Relaxed structures from a DFT study of BBB adsorbed on Si-terminated PtSi(011) (axes b < a < c)

They can include metastable forms and reference structures, such as a clean host or a free molecule. Learned potentials proposed many of the starting structures, and made any amorphous part.

A slab (B3Pt48Si48), relaxed in rev-vdW-DF2 with the first 48 atoms held:
99
Lattice="13.2958 0 0 -5.9615 11.8844 0 0 0 22.5" pbc="T T F"
Si 6.135 1.099 6
Si 12.101 1.52 6
Si 1.321 4.07 6
Si 7.286 4.491 6
Si -3.494 7.041 6
Si 2.472 7.462 6
Si 4.988 10.012 6
Si -2.342 10.433 6
Pt 3.877 0.831 6.859
Pt 8.06 2.352 6.859
Pt -0.938 3.802 6.859
Pt 3.245 5.323 6.859
Pt 7.544 6.773 6.859
Pt -1.569 8.294 6.859
Pt 2.729 9.744 6.859
Pt 6.912 11.265 6.859
Pt 10.164 0.376 7.21
Pt 1.167 1.826 7.21
Pt 5.35 3.347 7.21
Pt 9.648 4.797 7.21
Pt 0.535 6.318 7.21
Pt 4.834 7.768 7.21
Pt -4.279 9.289 7.21
Pt 0.019 10.739 7.21
Si 7.906 0.108 8.069
Si 10.422 2.658 8.069
Si 3.091 3.079 8.069
Si 5.607 5.629 8.069
Si -1.723 6.051 8.069
Si 0.793 8.601 8.069
Si 6.758 9.022 8.069
Si -4.021 11.572 8.069
Si 4.608 0.151 9.099
Si 7.124 2.701 9.099
Si -0.206 3.122 9.099
Si 2.31 5.672 9.099
Si 8.275 6.093 9.099
Si -2.505 8.643 9.099
Si 3.461 9.065 9.099
Si 5.977 11.615 9.099
Pt 0.567 0.984 9.958
Pt 4.866 2.433 9.958
Pt 9.049 3.955 9.958
Pt 0.051 5.405 9.958
Pt 4.234 6.926 9.958
Pt 8.533 8.376 9.958
Pt -0.58 9.897 9.958
Pt 3.719 11.347 9.958
Pt 1.547 7.914 10.245
Pt -3.269 10.868 10.243
Pt 6.96 0.489 10.287
Pt 11.17 1.973 10.256
Pt 2.141 3.445 10.274
Pt 6.343 4.918 10.296
Pt -2.673 6.416 10.277
Pt 5.805 9.384 10.278
Si 2.849 1.286 11.082
Si -1.96 4.268 11.113
Si 4.09 4.663 11.137
Si 6.537 7.241 11.095
Si -0.675 7.576 11.126
Si 1.708 10.216 11.127
Si 7.805 10.55 11.124
Si 8.944 1.632 11.211
Si 5.588 1.623 12.243
Si -0.409 1.209 12.272
Si 8.114 4.175 12.272
Si 0.734 4.637 12.27
Si 3.24 7.172 12.309
Si 9.249 7.601 12.29
Si -1.541 10.133 12.288
Si 4.399 10.576 12.266
Pt 10.577 0.981 13.019
Pt 5.814 3.966 13.003
Pt 0.918 6.955 13.034
Pt -3.867 9.906 13.023
Pt 0.428 11.334 13.031
Pt 1.53 2.412 13.085
Pt 10.066 5.386 13.056
Pt 5.222 8.403 13.059
Pt 3.586 0.424 13.156
Pt -1.173 3.413 13.187
Pt 7.318 6.402 13.165
Pt -1.768 7.846 13.212
Pt 2.461 9.372 13.215
Pt 6.709 10.81 13.207
Pt 2.99 4.886 13.262
Pt 7.905 1.858 13.558
Si 1.309 0.155 14.148
Si 3.757 2.68 14.111
Si 9.896 3.162 14.195
Si -0.945 5.708 14.208
Si 5.08 6.306 14.159
Si 7.542 8.684 14.194
Si 0.173 9.108 14.172
Si 2.827 11.591 14.295
B 6.546 2.586 14.822
B 4.45 4.689 14.981
B 5.215 3.303 15.306

A slab (B3Pt48Si48), relaxed in rev-vdW-DF2 with the first 48 atoms held:
99
Lattice="13.2958 0 0 -5.9615 11.8844 0 0 0 22.5" pbc="T T F"
Si 6.135 1.099 6
Si 12.101 1.52 6
Si 1.321 4.07 6
Si 7.286 4.491 6
Si -3.494 7.041 6
Si 2.472 7.462 6
Si 4.988 10.012 6
Si -2.342 10.433 6
Pt 3.877 0.831 6.859
Pt 8.06 2.352 6.859
Pt -0.938 3.802 6.859
Pt 3.245 5.323 6.859
Pt 7.544 6.773 6.859
Pt -1.569 8.294 6.859
Pt 2.729 9.744 6.859
Pt 6.912 11.265 6.859
Pt 10.164 0.376 7.21
Pt 1.167 1.826 7.21
Pt 5.35 3.347 7.21
Pt 9.648 4.797 7.21
Pt 0.535 6.318 7.21
Pt 4.834 7.768 7.21
Pt -4.279 9.289 7.21
Pt 0.019 10.739 7.21
Si 7.906 0.108 8.069
Si 10.422 2.658 8.069
Si 3.091 3.079 8.069
Si 5.607 5.629 8.069
Si -1.723 6.051 8.069
Si 0.793 8.601 8.069
Si 6.758 9.022 8.069
Si -4.021 11.572 8.069
Si 4.608 0.151 9.099
Si 7.124 2.701 9.099
Si -0.206 3.122 9.099
Si 2.31 5.672 9.099
Si 8.275 6.093 9.099
Si -2.505 8.643 9.099
Si 3.461 9.065 9.099
Si 5.977 11.615 9.099
Pt 0.567 0.984 9.958
Pt 4.866 2.433 9.958
Pt 9.049 3.955 9.958
Pt 0.051 5.405 9.958
Pt 4.234 6.926 9.958
Pt 8.533 8.376 9.958
Pt -0.58 9.897 9.958
Pt 3.719 11.347 9.958
Pt -2.659 6.427 10.214
Pt 6.956 0.471 10.261
Pt 11.173 1.951 10.254
Pt 2.136 3.445 10.255
Pt 6.354 4.941 10.265
Pt 1.535 7.91 10.284
Pt 5.803 9.397 10.293
Pt -3.273 10.89 10.265
Si 2.853 1.306 11.121
Si 8.947 1.621 11.146
Si -1.852 4.227 11.096
Si 4.119 4.613 11.127
Si 1.704 10.209 11.128
Si 7.786 10.572 11.136
Si 6.482 7.251 11.156
Si -0.696 7.597 11.195
Si 7.977 4.114 12.247
Si 9.184 7.621 12.165
Si -0.425 1.268 12.306
Si 5.55 1.634 12.294
Si 0.771 4.639 12.295
Si 3.288 7.184 12.322
Si -1.55 10.092 12.307
Si 4.432 10.559 12.293
Pt 9.949 5.351 12.686
Pt 1.58 2.446 13.031
Pt 5.715 3.938 13.036
Pt -3.882 9.89 13.001
Pt 0.424 11.33 13.036
Pt 10.583 0.996 13.091
Pt 0.95 6.934 13.103
Pt 5.281 8.38 13.137
Pt 3.609 0.414 13.186
Pt 3.062 4.893 13.229
Pt 7.291 6.322 13.233
Pt 2.479 9.348 13.206
Pt 7.853 1.879 13.276
Pt -1.175 3.481 13.303
Pt -1.836 7.771 13.337
Pt 6.746 10.863 13.269
Si 1.351 0.202 14.15
Si 3.832 2.709 14.202
Si 9.796 3.061 14.191
Si 5.015 6.122 14.21
Si 0.18 9.099 14.205
Si 2.7 11.606 14.206
Si -0.877 5.745 14.335
Si 7.498 8.732 14.274
B -3.128 6.369 14.706
B 8.813 7.299 14.681
B 10.602 4.739 14.796

A slab (B3Pt48Si48), relaxed in rev-vdW-DF2 with the first 48 atoms held:
99
Lattice="13.2958 0 0 -5.9615 11.8844 0 0 0 22.5" pbc="T T F"
Si 6.135 1.099 6
Si 12.101 1.52 6
Si 1.321 4.07 6
Si 7.286 4.491 6
Si -3.494 7.041 6
Si 2.472 7.462 6
Si 4.988 10.012 6
Si -2.342 10.433 6
Pt 3.877 0.831 6.859
Pt 8.06 2.352 6.859
Pt -0.938 3.802 6.859
Pt 3.245 5.323 6.859
Pt 7.544 6.773 6.859
Pt -1.569 8.294 6.859
Pt 2.729 9.744 6.859
Pt 6.912 11.265 6.859
Pt 10.164 0.376 7.21
Pt 1.167 1.826 7.21
Pt 5.35 3.347 7.21
Pt 9.648 4.797 7.21
Pt 0.535 6.318 7.21
Pt 4.834 7.768 7.21
Pt -4.279 9.289 7.21
Pt 0.019 10.739 7.21
Si 7.906 0.108 8.069
Si 10.422 2.658 8.069
Si 3.091 3.079 8.069
Si 5.607 5.629 8.069
Si -1.723 6.051 8.069
Si 0.793 8.601 8.069
Si 6.758 9.022 8.069
Si -4.021 11.572 8.069
Si 4.608 0.151 9.099
Si 7.124 2.701 9.099
Si -0.206 3.122 9.099
Si 2.31 5.672 9.099
Si 8.275 6.093 9.099
Si -2.505 8.643 9.099
Si 3.461 9.065 9.099
Si 5.977 11.615 9.099
Pt 0.567 0.984 9.958
Pt 4.866 2.433 9.958
Pt 9.049 3.955 9.958
Pt 0.051 5.405 9.958
Pt 4.234 6.926 9.958
Pt 8.533 8.376 9.958
Pt -0.58 9.897 9.958
Pt 3.719 11.347 9.958
Pt 11.173 1.957 10.245
Pt 2.146 3.455 10.22
Pt 6.96 0.469 10.252
Pt 6.349 4.934 10.297
Pt -2.673 6.412 10.287
Pt 1.534 7.906 10.305
Pt 5.815 9.399 10.279
Pt -3.282 10.866 10.251
Si 2.928 1.275 11.023
Si 8.944 1.644 11.125
Si 6.51 7.248 11.121
Si 1.719 10.212 11.122
Si -1.991 4.261 11.167
Si 4.125 4.609 11.178
Si -0.69 7.571 11.168
Si 7.8 10.549 11.183
Si 0.694 4.625 12.145
Si -0.455 1.24 12.291
Si 5.579 1.624 12.296
Si 8.03 4.199 12.319
Si 3.297 7.152 12.301
Si 9.178 7.638 12.271
Si -1.546 10.118 12.266
Si 4.444 10.577 12.312
Pt 1.574 2.46 12.762
Pt 10.557 1.004 13.042
Pt 0.463 11.314 13.026
Pt 3.643 0.372 13.085
Pt 5.72 3.892 13.149
Pt 9.998 5.447 13.085
Pt 1.008 6.814 13.098
Pt 5.258 8.404 13.064
Pt -3.917 9.91 13.107
Pt 7.868 1.908 13.225
Pt 7.241 6.378 13.203
Pt 2.491 9.316 13.187
Pt -1.196 3.449 13.261
Pt 3.066 4.846 13.319
Pt -1.8 7.902 13.253
Pt 6.752 10.914 13.318
Si 0.217 9.031 14.107
Si 3.767 2.598 14.235
Si 9.813 3.167 14.165
Si 4.994 6.126 14.221
Si 7.505 8.681 14.184
Si 2.699 11.624 14.198
Si 1.463 0.335 14.251
B 0.393 5.019 14.424
Si -1.349 5.921 14.497
B 1.28 3.689 14.757
B 1.853 2.193 15.048

A slab (B3Pt48Si48), relaxed in rev-vdW-DF2 with the first 48 atoms held:
99
Lattice="13.2958 0 0 -5.9615 11.8844 0 0 0 22.5" pbc="T T F"
Si 6.135 1.099 6
Si 12.101 1.52 6
Si 1.321 4.07 6
Si 7.286 4.491 6
Si -3.494 7.041 6
Si 2.472 7.462 6
Si 4.988 10.012 6
Si -2.342 10.433 6
Pt 3.877 0.831 6.859
Pt 8.06 2.352 6.859
Pt -0.938 3.802 6.859
Pt 3.245 5.323 6.859
Pt 7.544 6.773 6.859
Pt -1.569 8.294 6.859
Pt 2.729 9.744 6.859
Pt 6.912 11.265 6.859
Pt 10.164 0.376 7.21
Pt 1.167 1.826 7.21
Pt 5.35 3.347 7.21
Pt 9.648 4.797 7.21
Pt 0.535 6.318 7.21
Pt 4.834 7.768 7.21
Pt -4.279 9.289 7.21
Pt 0.019 10.739 7.21
Si 7.906 0.108 8.069
Si 10.422 2.658 8.069
Si 3.091 3.079 8.069
Si 5.607 5.629 8.069
Si -1.723 6.051 8.069
Si 0.793 8.601 8.069
Si 6.758 9.022 8.069
Si -4.021 11.572 8.069
Si 4.608 0.151 9.099
Si 7.124 2.701 9.099
Si -0.206 3.122 9.099
Si 2.31 5.672 9.099
Si 8.275 6.093 9.099
Si -2.505 8.643 9.099
Si 3.461 9.065 9.099
Si 5.977 11.615 9.099
Pt 0.567 0.984 9.958
Pt 4.866 2.433 9.958
Pt 9.049 3.955 9.958
Pt 0.051 5.405 9.958
Pt 4.234 6.926 9.958
Pt 8.533 8.376 9.958
Pt -0.58 9.897 9.958
Pt 3.719 11.347 9.958
Pt 5.807 9.372 10.249
Pt 6.959 0.494 10.294
Pt 11.206 1.965 10.273
Pt 2.133 3.451 10.269
Pt 6.353 4.94 10.267
Pt -2.685 6.405 10.301
Pt 1.521 7.9 10.271
Pt -3.265 10.877 10.266
Si 8.966 1.676 11.045
Si 2.815 1.306 11.115
Si 4.112 4.624 11.123
Si 6.53 7.233 11.122
Si 1.748 10.19 11.07
Si 7.805 10.54 11.113
Si -1.963 4.275 11.157
Si -0.698 7.564 11.196
Si 5.413 1.688 12.226
Si 4.443 10.515 12.24
Si -0.418 1.236 12.284
Si 8.04 4.178 12.293
Si 0.674 4.671 12.314
Si 3.224 7.166 12.281
Si 9.261 7.543 12.324
Si -1.618 10.103 12.29
Pt 0.324 11.354 12.873
Pt 10.56 0.957 12.989
Pt 7.723 1.869 13.043
Pt 5.679 3.981 13.026
Pt 5.245 8.341 13.03
Pt 1.499 2.476 13.062
Pt -3.907 9.865 13.061
Pt 3.51 0.439 13.195
Pt 2.99 4.904 13.211
Pt 9.974 5.338 13.201
Pt 7.267 6.358 13.213
Pt 0.891 6.953 13.151
Pt 2.473 9.343 13.176
Pt 6.722 10.805 13.194
Pt -1.257 3.428 13.272
Pt -1.761 7.895 13.352
Si 2.795 11.606 14.057
Si 1.271 0.187 14.201
Si 3.775 2.736 14.16
Si 9.747 2.982 14.228
Si -0.994 5.695 14.209
Si 4.964 6.116 14.168
Si 7.505 8.642 14.173
Si 0.249 9.226 14.287
B 0.677 11.08 15.011
B 8.391 1.829 15.172
B 7.483 0.531 15.405

A slab (B3Pt48Si48), relaxed in rev-vdW-DF2 with the first 48 atoms held:
99
Lattice="13.2958 0 0 -5.9615 11.8844 0 0 0 22.5" pbc="T T F"
Si 6.135 1.099 6
Si 12.101 1.52 6
Si 1.321 4.07 6
Si 7.286 4.491 6
Si -3.494 7.041 6
Si 2.472 7.462 6
Si 4.988 10.012 6
Si -2.342 10.433 6
Pt 3.877 0.831 6.859
Pt 8.06 2.352 6.859
Pt -0.938 3.802 6.859
Pt 3.245 5.323 6.859
Pt 7.544 6.773 6.859
Pt -1.569 8.294 6.859
Pt 2.729 9.744 6.859
Pt 6.912 11.265 6.859
Pt 10.164 0.376 7.21
Pt 1.167 1.826 7.21
Pt 5.35 3.347 7.21
Pt 9.648 4.797 7.21
Pt 0.535 6.318 7.21
Pt 4.834 7.768 7.21
Pt -4.279 9.289 7.21
Pt 0.019 10.739 7.21
Si 7.906 0.108 8.069
Si 10.422 2.658 8.069
Si 3.091 3.079 8.069
Si 5.607 5.629 8.069
Si -1.723 6.051 8.069
Si 0.793 8.601 8.069
Si 6.758 9.022 8.069
Si -4.021 11.572 8.069
Si 4.608 0.151 9.099
Si 7.124 2.701 9.099
Si -0.206 3.122 9.099
Si 2.31 5.672 9.099
Si 8.275 6.093 9.099
Si -2.505 8.643 9.099
Si 3.461 9.065 9.099
Si 5.977 11.615 9.099
Pt 0.567 0.984 9.958
Pt 4.866 2.433 9.958
Pt 9.049 3.955 9.958
Pt 0.051 5.405 9.958
Pt 4.234 6.926 9.958
Pt 8.533 8.376 9.958
Pt -0.58 9.897 9.958
Pt 3.719 11.347 9.958
Pt -2.672 6.403 10.246
Pt 1.552 7.912 10.248
Pt 6.958 0.461 10.278
Pt 11.173 1.963 10.3
Pt 2.136 3.444 10.265
Pt 6.362 4.956 10.256
Pt 5.802 9.368 10.268
Pt -3.28 10.88 10.291
Si 2.83 1.303 11.114
Si -1.95 4.268 11.122
Si 4.122 4.623 11.113
Si -0.671 7.578 11.11
Si 8.951 1.617 11.159
Si 6.526 7.245 11.159
Si 1.714 10.2 11.163
Si 7.782 10.556 11.167
Si 5.509 1.672 12.23
Si 9.266 7.559 12.242
Si 4.44 10.527 12.187
Si -0.4 1.191 12.292
Si 8.091 4.227 12.266
Si 0.754 4.62 12.304
Si 3.298 7.18 12.313
Si -1.571 10.107 12.287
Pt 5.747 3.974 12.988
Pt 10.093 5.375 13.043
Pt 0.978 6.937 13.015
Pt 0.377 11.362 13.033
Pt 10.578 0.898 13.077
Pt 1.571 2.423 13.053
Pt 5.289 8.351 13.127
Pt -3.858 9.839 13.103
Pt 3.601 0.421 13.17
Pt 7.797 1.986 13.206
Pt -1.187 3.372 13.184
Pt 3.057 4.882 13.216
Pt 7.327 6.358 13.233
Pt -1.729 7.816 13.207
Pt 2.539 9.372 13.246
Pt 6.77 10.83 13.324
Si 9.825 3.094 14.084
Si 0.226 9.082 14.115
Si 1.37 0.172 14.169
Si 3.852 2.727 14.168
Si -0.927 5.674 14.206
Si 5.041 6.076 14.173
Si 7.927 8.429 14.389
B 3.817 11.029 14.4
Si 8.102 0.066 14.55
B 5.056 10.152 14.881
B 6.341 9.293 14.985
